Relaxed structures: R-3 Mo3Te4(11-20) on P-4m2 AlInP2(100) [zincblende (110)]

1 cell of Mo3Te4(11-20) on 3 of AlInP2(100), with [1-10-1] along [011]; the film is strained by +1.9% and −4.1% in the plane and +0.9% along its normal. The learned potential PET-MAD placed the film on the substrate, for up to three pairs of terminations. DFT then relaxed up to 6 Å on each side of the interface, with the rest of the substrate held and the rest of the film rigid, and the same atoms of each slab alone.

The interface (15 Al, 15 In, 18 Mo, 30 P and 24 Te atoms), relaxed in r2SCAN+rVV10:
102
Lattice="3.9996 5.688 0 -7.9992 5.688 0 0 0 50.4" pbc="T T F"
P -0.003 1.447 7.144
P -4.002 7.135 7.144
P -0.003 7.135 7.144
Al -2.002 2.474 7.819
Al -6.002 8.162 7.819
Al -2.002 8.162 7.819
In 0.002 0.021 9.269
In -3.998 5.709 9.269
In 0.002 5.709 9.269
P -2 4.163 9.437
P 2 4.163 9.437
P -2 9.851 9.437
P 0.001 1.526 11.356
Al -1.999 2.829 11.414
P -3.999 7.214 11.356
P 0.001 7.214 11.356
Al -5.998 8.517 11.414
Al -1.998 8.517 11.414
In 0 0 13.385
P -2 4.138 13.385
P 2 4.138 13.385
In -4 5.688 13.385
In 0 5.688 13.385
P -2 9.826 13.385
P 0 1.55 15.385
Al -2 2.844 15.385
Al 2 2.844 15.385
P -4 7.238 15.385
P 0 7.238 15.385
Al -2 8.532 15.385
In 0 0 17.385
P -2 4.138 17.385
P 2 4.138 17.385
In -4 5.688 17.385
In 0 5.688 17.385
P -2 9.826 17.385
P 0 1.55 19.385
Al -2 2.844 19.385
Al 2 2.844 19.385
P -4 7.238 19.385
P 0 7.238 19.385
Al -2 8.532 19.385
P -2.001 4.179 21.299
In 0.006 0.01 21.414
P 1.994 4.131 21.396
In -4.025 5.712 21.418
In 0.017 5.689 21.363
P -2 9.808 21.436
Al -1.988 2.84 23.225
P 0.032 7.243 23.355
P -4.023 7.325 23.388
P 0.003 1.524 23.496
Al 1.973 2.913 23.458
Al -1.963 8.537 23.491
P -1.995 4.506 24.892
In -3.978 10.947 25.162
In 0.27 5.627 25.282
In -4.207 5.765 25.355
P 2.005 3.894 25.612
P -1.904 9.607 25.619
Te -2.557 2.837 26.609
Te -0.768 6.287 27.922
Mo -0.784 9.031 28.137
Te -4.585 6.152 28.193
Mo -2.565 4.478 29.128
Mo 1.386 7.525 29.11
Te -3.097 9.044 29.522
Te -0.312 3.006 29.789
Mo -0.896 7.596 30.46
Mo -4.864 4.492 30.609
Te 1.213 5.922 31.245
Mo -2.613 3.067 31.357
Te -2.738 5.827 31.573
Te -6.725 6.36 31.759
Te -0.784 8.661 33.002
Te -4.765 9.193 33.089
Mo 3.083 6.244 33.405
Te -0.814 3.319 33.612
Mo -6.617 4.845 34.092
Mo -6.624 7.469 34.33
Te 0.819 6.141 34.947
Te -4.355 6.079 34.991
Mo 3.093 4.747 35.604
Mo -0.917 1.677 35.853
Te -2.723 8.897 36.335
Mo -6.618 5.968 36.536
Te 1.238 3.014 36.851
Te -2.754 3.549 36.936
Te 3.226 5.796 38.179
Te -0.78 6.335 38.228
Mo -0.936 9.073 38.574
Te -4.825 6.193 38.807
Mo -2.62 1.956 39.252
Mo -2.62 4.603 39.511
Te -0.34 3.19 40.203
Te -3.195 9.028 40.163
Mo -0.888 7.558 40.751
Mo -4.889 4.483 40.953
Te 1.278 6.03 41.492
Mo -2.656 3.051 41.62
Te -2.717 5.797 42.112
Te -0.826 8.761 43.3

The strained slab of R-3 Mo3Te4(11-20) alone (18 Mo and 24 Te atoms), relaxed in r2SCAN+rVV10:
42
Lattice="3.9996 5.688 0 -7.9992 5.688 0 0 0 30.24" pbc="T T F"
Te -2.59 3.557 6.826
Te -0.796 6.525 7.964
Mo -4.757 3.563 8.438
Te -4.71 6.248 8.652
Mo -2.62 2.084 9.111
Mo -2.527 4.746 9.415
Te -3.064 9.066 9.787
Te -0.314 3.187 9.904
Mo -0.834 7.646 10.6
Mo -4.833 4.604 10.887
Te 1.363 6.049 11.213
Mo -2.558 3.151 11.535
Te -2.656 5.921 11.884
Te -6.715 6.459 11.917
Te -0.749 8.703 13.155
Te -4.73 9.235 13.242
Mo 3.117 6.286 13.558
Te -0.78 3.361 13.765
Mo -6.582 4.888 14.245
Mo -6.59 7.511 14.482
Te -4.321 6.121 15.144
Te 0.853 6.183 15.1
Mo 3.127 4.789 15.757
Mo -0.883 1.72 16.006
Te -2.689 8.94 16.488
Mo -6.583 6.01 16.688
Te 1.272 3.057 17.004
Te -2.72 3.592 17.088
Te 3.26 5.838 18.332
Te -0.746 6.377 18.38
Mo -0.902 9.115 18.726
Te -4.791 6.235 18.96
Mo -2.586 1.998 19.404
Mo -2.586 4.645 19.663
Te -3.161 9.07 20.316
Te -0.306 3.232 20.356
Mo -0.853 7.601 20.904
Mo -4.854 4.526 21.106
Te 1.312 6.072 21.645
Mo -2.622 3.094 21.772
Te -2.683 5.839 22.264
Te -0.791 8.803 23.453

The interface (15 Al, 15 In, 18 Mo, 30 P and 24 Te atoms), relaxed in r2SCAN+rVV10:
102
Lattice="3.9996 5.688 0 -7.9992 5.688 0 0 0 50.4" pbc="T T F"
P -2.005 3.938 7.236
P 1.995 3.938 7.236
P -2.005 9.625 7.236
In -4.005 5.266 7.818
In -0.006 5.266 7.818
In -4.005 10.954 7.818
Al -1.999 2.82 9.324
Al -5.999 8.508 9.324
Al -1.999 8.508 9.324
P 0 1.528 9.373
P -4 7.216 9.373
P 0 7.216 9.373
P -1.998 4.105 11.367
P 2.001 4.105 11.367
In -3.997 5.67 11.414
In 0.002 5.67 11.414
P -1.999 9.793 11.367
In -3.997 11.358 11.414
P 0 1.55 13.382
Al -2 2.844 13.382
Al 2 2.844 13.382
P -4 7.238 13.382
P 0 7.238 13.382
Al -2 8.532 13.382
In 0 0 15.382
P -2 4.138 15.382
P 2 4.138 15.382
In -4 5.688 15.382
In 0 5.688 15.382
P -2 9.826 15.382
P 0 1.55 17.381
Al -2 2.844 17.381
Al 2 2.844 17.381
P -4 7.238 17.381
P 0 7.238 17.381
Al -2 8.532 17.381
In 0 0 19.381
P -2 4.138 19.381
P 2 4.138 19.381
In -4 5.688 19.381
In 0 5.688 19.381
P -2 9.826 19.381
P -4.002 7.295 21.294
P 0 1.501 21.443
Al -1.98 2.83 21.385
Al 1.959 2.86 21.393
P 0.005 7.216 21.425
Al -1.974 8.528 21.354
In -3.961 5.675 23.196
P -1.969 9.842 23.33
P -1.956 4.12 23.417
P 1.952 4.181 23.381
In -3.997 11.361 23.525
In -0.004 5.783 23.553
P -3.914 7.502 25.009
Al -1.985 2.432 25.105
Al 1.883 2.803 25.312
Al -1.746 8.533 25.302
P 0.043 1.355 25.676
P 0.045 7.089 25.758
Te -4.574 5.661 26.508
Te -2.71 9.254 27.827
Te 1.533 3.433 27.962
Mo -6.753 6.321 28.063
Mo -4.572 4.823 29.033
Mo -4.52 7.461 29.048
Te 2.939 6.341 29.456
Te -2.266 5.99 29.692
Mo -6.856 4.901 30.391
Mo 1.189 1.793 30.505
Te -0.751 8.916 31.178
Mo -4.567 6.066 31.277
Te -4.699 8.822 31.481
Te -0.675 3.67 31.671
Te -6.732 5.974 32.918
Te 1.285 6.507 33.005
Mo -2.866 3.558 33.321
Te -2.764 6.321 33.528
Mo -0.567 2.159 34.008
Mo -0.574 4.783 34.245
Te 1.695 3.393 34.907
Te -1.13 9.143 34.863
Mo -2.856 2.06 35.52
Mo -2.867 4.679 35.769
Te -0.673 0.523 36.251
Mo -0.568 3.282 36.451
Te -0.712 6.016 36.767
Te -4.703 6.551 36.851
Te -2.723 3.11 38.095
Te -2.73 9.337 38.143
Mo -6.885 6.387 38.489
Te 1.225 3.506 38.723
Mo -4.57 4.958 39.167
Mo -4.569 7.605 39.426
Te -2.289 6.191 40.119
Te 2.855 6.342 40.079
Mo -6.837 4.872 40.667
Mo 1.161 1.797 40.869
Te -4.671 3.344 41.408
Mo -4.606 6.053 41.535
Te -4.666 8.799 42.027
Te -6.774 6.075 43.216
